Relaxed structures: Fm-3m Ca(111) on 4H SiC(10-10)

9 cells of Ca(111) on 4 of SiC(10-10), with [10-1] along [2-42-3]; the film is strained by +4.3% and −1.4% in the plane and −0.4% along its normal. The learned potential PET-MAD placed the film on the substrate, for up to three pairs of terminations. DFT then relaxed up to 6 Å on each side of the interface, with the rest of the substrate held and the rest of the film rigid, and the same atoms of each slab alone.

The interface (C112Ca36Si112), relaxed in r2SCAN+rVV10:
260
Lattice="6.1479 10.0628 0 -6.1479 10.0628 0 0 0 43.2" pbc="T T F"
C -4.612 10.757 7.105
C -1.539 10.757 7.105
C 1.536 10.757 7.105
C 4.609 10.757 7.105
Si -4.612 12.462 7.166
Si -1.538 12.462 7.166
Si 1.536 12.462 7.166
Si 4.61 12.462 7.166
C -0.002 3.258 7.723
Si -3.076 9.985 7.714
Si -0.002 9.985 7.714
Si 3.072 9.985 7.714
C -3.076 13.321 7.723
C -0.002 13.321 7.723
C 3.072 13.321 7.723
Si -0.002 20.047 7.714
Si -3.076 5.066 8.02
Si -0.002 5.066 8.02
Si 3.072 5.066 8.02
C -3.076 8.194 7.951
C -0.002 8.194 7.951
C 3.071 8.194 7.951
Si -0.002 15.129 8.02
C -0.002 18.257 7.951
Si -4.613 7.62 8.685
Si -1.539 7.62 8.685
Si 1.535 7.62 8.685
Si 4.609 7.62 8.685
C -1.538 5.689 8.757
C 1.536 5.689 8.757
C -1.538 15.752 8.757
C 1.536 15.752 8.757
C -0.001 0.627 9.631
C -3.075 10.69 9.631
C -0.001 10.69 9.631
C 3.073 10.69 9.631
Si 0 2.467 9.666
Si -3.074 12.53 9.666
Si 0 12.53 9.666
Si 3.074 12.53 9.666
C -1.538 3.169 10.49
C 1.536 3.169 10.49
C -4.612 8.179 10.539
C -1.538 8.179 10.539
C 1.536 8.179 10.539
C 4.61 8.179 10.539
Si -4.612 10.065 10.502
Si -1.538 10.065 10.502
Si 1.536 10.065 10.502
Si 4.61 10.065 10.502
C -1.538 13.232 10.49
C 1.536 13.232 10.49
Si -1.537 5.047 10.562
Si 1.537 5.047 10.562
Si -1.537 15.11 10.562
Si 1.537 15.11 10.562
C -3.075 5.664 11.407
C -0.001 5.664 11.407
C 3.073 5.664 11.407
Si -3.074 7.579 11.4
Si 0 7.579 11.4
Si 3.074 7.579 11.4
C -0.001 15.727 11.407
Si 0 17.641 11.4
Si -1.537 2.516 12.296
Si 1.537 2.516 12.296
C -4.611 10.687 12.296
C -1.537 10.687 12.296
C 1.537 10.687 12.296
C 4.611 10.687 12.296
Si -1.537 12.579 12.296
Si 1.537 12.579 12.296
Si 0 0.001 13.183
C 0 3.147 13.183
Si -3.074 5.033 13.183
Si 0 5.033 13.183
Si 3.074 5.033 13.183
C -3.074 8.178 13.183
C 0 8.178 13.183
C 3.074 8.178 13.183
Si -3.074 10.064 13.183
Si 0 10.064 13.183
Si 3.074 10.064 13.183
C -3.074 13.21 13.183
C 0 13.21 13.183
C 3.074 13.21 13.183
Si 0 15.095 13.183
C 0 18.241 13.183
C -1.537 5.656 14.071
C 1.537 5.656 14.071
Si -4.611 7.548 14.071
Si -1.537 7.548 14.071
Si 1.537 7.548 14.071
Si 4.611 7.548 14.071
C -1.537 15.719 14.071
C 1.537 15.719 14.071
C 0 0.625 14.958
Si 0 2.516 14.958
C -3.074 10.687 14.958
C 0 10.687 14.958
C 3.074 10.687 14.958
Si -3.074 12.579 14.958
Si 0 12.579 14.958
Si 3.074 12.579 14.958
C -1.537 3.147 15.845
C 1.537 3.147 15.845
Si -1.537 5.033 15.845
Si 1.537 5.033 15.845
C -4.611 8.178 15.845
C -1.537 8.179 15.845
C 1.537 8.178 15.845
C 4.611 8.178 15.845
Si -4.611 10.064 15.845
Si -1.537 10.064 15.845
Si 1.537 10.064 15.845
Si 4.611 10.064 15.845
C -1.537 13.21 15.845
C 1.537 13.21 15.845
Si -1.537 15.096 15.845
Si 1.537 15.095 15.845
C -3.074 5.656 16.733
C 0 5.656 16.733
C 3.074 5.656 16.733
Si -3.074 7.548 16.733
Si 0 7.548 16.733
Si 3.074 7.548 16.733
C 0 15.719 16.733
Si 0 17.611 16.733
Si -1.537 2.516 17.62
Si 1.537 2.516 17.62
C -4.611 10.687 17.62
C -1.537 10.687 17.62
C 1.537 10.687 17.62
C 4.611 10.687 17.62
Si -1.537 12.579 17.62
Si 1.537 12.579 17.62
Si 0 0.001 18.508
C 0 3.147 18.508
Si -3.074 5.033 18.508
Si 0 5.033 18.508
Si 3.074 5.033 18.508
C -3.074 8.178 18.508
C 0 8.178 18.508
C 3.074 8.178 18.508
Si -3.074 10.064 18.508
Si 0 10.064 18.508
Si 3.074 10.064 18.508
C -3.074 13.21 18.508
C 0 13.21 18.508
C 3.074 13.21 18.508
Si 0 15.095 18.508
C 0 18.241 18.508
C -1.537 5.656 19.395
C 1.537 5.656 19.395
Si -4.611 7.548 19.395
Si -1.537 7.548 19.395
Si 1.537 7.548 19.395
Si 4.611 7.548 19.395
C -1.537 15.719 19.395
C 1.537 15.719 19.395
C -0.002 0.622 20.282
Si 0.001 2.516 20.272
C -3.077 10.685 20.28
C 0.004 10.685 20.285
C 3.07 10.684 20.291
Si -3.07 12.581 20.275
Si 0.009 12.584 20.288
Si 3.065 12.583 20.284
C 1.538 3.148 21.146
C -1.53 3.151 21.13
C -1.541 13.21 21.143
Si -1.536 5.032 21.171
Si 1.534 5.029 21.176
C -4.61 8.188 21.194
C -1.533 8.181 21.18
C 1.536 8.176 21.181
C 4.611 8.183 21.189
Si -4.614 10.069 21.175
Si -1.536 10.065 21.162
Si 1.534 10.064 21.192
Si 4.609 10.068 21.177
C 1.54 13.199 21.172
Si -1.536 15.093 21.174
Si 1.536 15.088 21.18
C -3.065 5.667 22.046
Si 0.002 7.524 22.049
Si 3.07 7.523 22.048
C -0.002 5.643 22.082
C 3.067 5.645 22.065
Si -3.067 7.543 22.062
C -0.007 15.732 22.051
Si 0.002 17.606 22.071
Si -1.536 2.54 22.896
Si 1.539 2.53 22.915
C -4.62 10.699 22.941
C -1.547 10.694 22.922
C 4.614 10.698 22.942
Si -1.531 12.588 22.924
C 1.532 10.672 22.987
Si 1.548 12.581 23.006
C -0.005 3.086 23.843
C -3.06 13.159 23.843
C 0.001 13.205 23.761
C 3.095 13.19 23.788
Si 3.07 15.019 23.818
Si 0.026 15.057 23.841
Si -0.003 0.088 23.9
Si -0.011 4.929 23.874
C -3.055 8.218 23.888
C -0.001 8.164 23.868
C 3.074 8.157 23.863
Si -3.083 10.139 23.857
Si -0.045 10.094 23.852
Si 3.104 10.086 23.882
Si -3.082 15.006 23.851
C 0.001 18.277 23.919
Si -1.542 7.409 24.626
Si 1.534 7.408 24.628
C 1.546 15.711 24.629
Si -1.53 17.466 24.602
C -1.538 15.627 24.726
Si 1.557 17.539 24.689
C -1.561 5.566 24.763
C 1.536 5.559 24.777
Ca -4.569 12.441 25.692
Ca 4.35 12.357 25.661
Ca -1.135 13.094 25.777
Ca 1.578 9.789 26.393
Ca -2.514 9.325 26.601
Ca -0.182 19.107 26.644
Ca -0.085 5.895 26.708
Ca 3.257 6.029 26.706
Ca 2.593 15.626 26.692
Ca -0.223 1.941 29.544
Ca -2.3 12.027 29.591
Ca 1.822 12.119 29.612
Ca -0.264 15.406 29.714
Ca -0.217 8.591 29.752
Ca 3.757 8.647 29.788
Ca -4.301 8.576 29.875
Ca 1.807 5.192 30.014
Ca -2.188 5.259 30.024
Ca -0.224 4.329 32.963
Ca -2.273 7.684 32.963
Ca 1.825 7.684 32.963
Ca -4.323 11.038 32.963
Ca -0.224 11.038 32.963
Ca 3.875 11.038 32.963
Ca -2.273 14.392 32.963
Ca 1.825 14.392 32.963
Ca -0.224 17.746 32.963
Ca 1.828 3.447 36.06
Ca -0.221 6.801 36.06
Ca 3.877 6.802 36.06
Ca -2.271 10.156 36.06
Ca 1.828 10.156 36.06
Ca 5.927 10.156 36.06
Ca -0.221 13.51 36.06
Ca 3.877 13.51 36.06
Ca 1.828 16.864 36.06

The strained slab of Fm-3m Ca(111) alone (Ca36), relaxed in r2SCAN+rVV10:
36
Lattice="6.1479 10.0628 0 -6.1479 10.0628 0 0 0 22.4" pbc="T T F"
Ca -0.235 6.203 6.519
Ca -2.283 9.558 6.518
Ca 1.815 9.558 6.518
Ca -4.333 12.911 6.519
Ca -0.235 12.912 6.517
Ca 3.864 12.912 6.519
Ca -2.284 16.266 6.518
Ca 1.815 16.266 6.518
Ca -0.235 19.62 6.517
Ca -0.238 1.964 9.615
Ca -2.287 5.319 9.615
Ca 1.812 5.319 9.616
Ca -4.336 8.673 9.615
Ca -0.237 8.673 9.615
Ca 3.862 8.673 9.615
Ca -2.286 12.027 9.615
Ca 1.811 12.028 9.615
Ca -0.237 15.382 9.615
Ca -0.237 4.378 12.786
Ca -2.286 7.732 12.786
Ca 1.812 7.732 12.786
Ca -4.336 11.086 12.786
Ca -0.237 11.086 12.786
Ca 3.861 11.086 12.786
Ca -2.286 14.441 12.786
Ca 1.812 14.441 12.786
Ca -0.237 17.795 12.786
Ca 1.815 3.496 15.883
Ca -0.234 6.85 15.883
Ca 3.864 6.85 15.883
Ca -2.284 10.204 15.883
Ca 1.815 10.204 15.883
Ca 5.913 10.204 15.883
Ca -0.234 13.558 15.883
Ca 3.864 13.558 15.883
Ca 1.815 16.913 15.883
